Relaxed structures from a DFT study of HN(CH3)2 adsorbed on Ni(111)

They can include metastable forms and reference structures, such as a clean host or a free molecule. Learned potentials proposed many of the starting structures, and made any amorphous part.

A slab (C2H7NNi64, net moment 39.5 μB), relaxed in rev-vdW-DF2 with the first 32 atoms held:
74
Lattice="9.8909 0 0 -4.9455 8.5658 0 0 0 22.5" pbc="T T F"
Ni 0 0 6
Ni 2.473 0 6
Ni 4.946 0 6
Ni 7.418 0 6
Ni -1.236 2.141 6
Ni 1.236 2.141 6
Ni 3.709 2.141 6
Ni 6.182 2.141 6
Ni -2.473 4.283 6
Ni 0 4.283 6
Ni 2.473 4.283 6
Ni 4.946 4.283 6
Ni -3.709 6.424 6
Ni -1.236 6.424 6
Ni 1.236 6.424 6
Ni 3.709 6.424 6
Ni 0 1.428 8.019
Ni 2.473 1.428 8.019
Ni 4.946 1.428 8.019
Ni 7.418 1.428 8.019
Ni -1.236 3.569 8.019
Ni 1.236 3.569 8.019
Ni 3.709 3.569 8.019
Ni 6.182 3.569 8.019
Ni -2.473 5.71 8.019
Ni 0 5.71 8.019
Ni 2.473 5.71 8.019
Ni 4.946 5.71 8.019
Ni -3.709 7.852 8.019
Ni -1.236 7.852 8.019
Ni 1.236 7.852 8.019
Ni 3.709 7.852 8.019
Ni 1.242 0.711 10.03
Ni 3.716 0.713 10.026
Ni 6.183 0.712 10.026
Ni 8.657 0.712 10.031
Ni 0.003 2.854 10.031
Ni 2.476 2.854 10.024
Ni 7.422 2.853 10.024
Ni -1.235 4.996 10.026
Ni 1.243 4.996 10.027
Ni -2.468 7.133 10.026
Ni 0.004 7.136 10.03
Ni 2.476 7.133 10.028
Ni 4.948 7.135 10.024
Ni 4.951 2.87 10.059
Ni 3.73 4.984 10.066
Ni 6.171 4.984 10.059
Ni 0.003 0.003 12.026
Ni -1.231 2.138 12.033
Ni 1.235 2.137 12.025
Ni 3.702 2.125 12.006
Ni 6.199 2.125 12.01
Ni -2.45 4.276 12.01
Ni 0.002 4.282 12.03
Ni 2.455 4.281 12.014
Ni -3.699 6.438 12.006
Ni -1.232 6.423 12.028
Ni 1.236 6.424 12.031
Ni 3.701 6.44 12.014
Ni -2.468 8.563 12.029
Ni 0.003 8.563 12.028
Ni 2.474 8.564 12.031
Ni 4.942 4.284 12.241
N 5.052 4.217 14.285
H 5.935 3.698 14.383
H 3.952 2.42 14.522
H 6.087 6.052 14.523
H 3.019 3.921 14.784
H 4.322 6.137 14.784
C 3.989 3.432 14.953
C 5.221 5.527 14.954
H 4.181 3.365 16.039
H 5.372 5.392 16.04

A slab (C2H7NNi64, net moment 39.5 μB), relaxed in rev-vdW-DF2 with the first 32 atoms held:
74
Lattice="9.8909 0 0 -4.9455 8.5658 0 0 0 22.5" pbc="T T F"
Ni 0 0 6
Ni 2.473 0 6
Ni 4.946 0 6
Ni 7.418 0 6
Ni -1.236 2.141 6
Ni 1.236 2.141 6
Ni 3.709 2.141 6
Ni 6.182 2.141 6
Ni -2.473 4.283 6
Ni 0 4.283 6
Ni 2.473 4.283 6
Ni 4.946 4.283 6
Ni -3.709 6.424 6
Ni -1.236 6.424 6
Ni 1.236 6.424 6
Ni 3.709 6.424 6
Ni 0 1.428 8.019
Ni 2.473 1.428 8.019
Ni 4.946 1.428 8.019
Ni 7.418 1.428 8.019
Ni -1.236 3.569 8.019
Ni 1.236 3.569 8.019
Ni 3.709 3.569 8.019
Ni 6.182 3.569 8.019
Ni -2.473 5.71 8.019
Ni 0 5.71 8.019
Ni 2.473 5.71 8.019
Ni 4.946 5.71 8.019
Ni -3.709 7.852 8.019
Ni -1.236 7.852 8.019
Ni 1.236 7.852 8.019
Ni 3.709 7.852 8.019
Ni 1.243 0.712 10.026
Ni 3.71 0.713 10.025
Ni 6.185 0.711 10.03
Ni 8.66 0.711 10.031
Ni 0.004 2.853 10.024
Ni 4.95 2.854 10.024
Ni 7.423 2.854 10.031
Ni -1.23 4.996 10.026
Ni 6.184 4.996 10.027
Ni -2.469 7.136 10.03
Ni 0.004 7.132 10.026
Ni 2.478 7.135 10.024
Ni 4.95 7.133 10.028
Ni 2.476 2.87 10.059
Ni 1.255 4.985 10.06
Ni 3.696 4.984 10.065
Ni 7.422 0.003 12.026
Ni -1.235 2.138 12.032
Ni 1.226 2.126 12.009
Ni 3.723 2.124 12.007
Ni 6.19 2.137 12.027
Ni -2.469 4.282 12.031
Ni -0.017 4.277 12.01
Ni 4.969 4.28 12.014
Ni -3.703 6.424 12.03
Ni -1.234 6.423 12.029
Ni 1.231 6.439 12.007
Ni 3.722 6.438 12.013
Ni -4.94 8.563 12.032
Ni -2.47 8.562 12.028
Ni 0.003 8.563 12.028
Ni 2.481 4.283 12.242
N 2.373 4.218 14.286
H 1.476 3.723 14.382
H 3.424 2.392 14.521
H 1.388 6.081 14.523
H 4.396 3.866 14.786
H 3.153 6.116 14.792
C 3.413 3.404 14.954
C 2.237 5.532 14.956
H 3.219 3.34 16.04
H 2.076 5.399 16.041
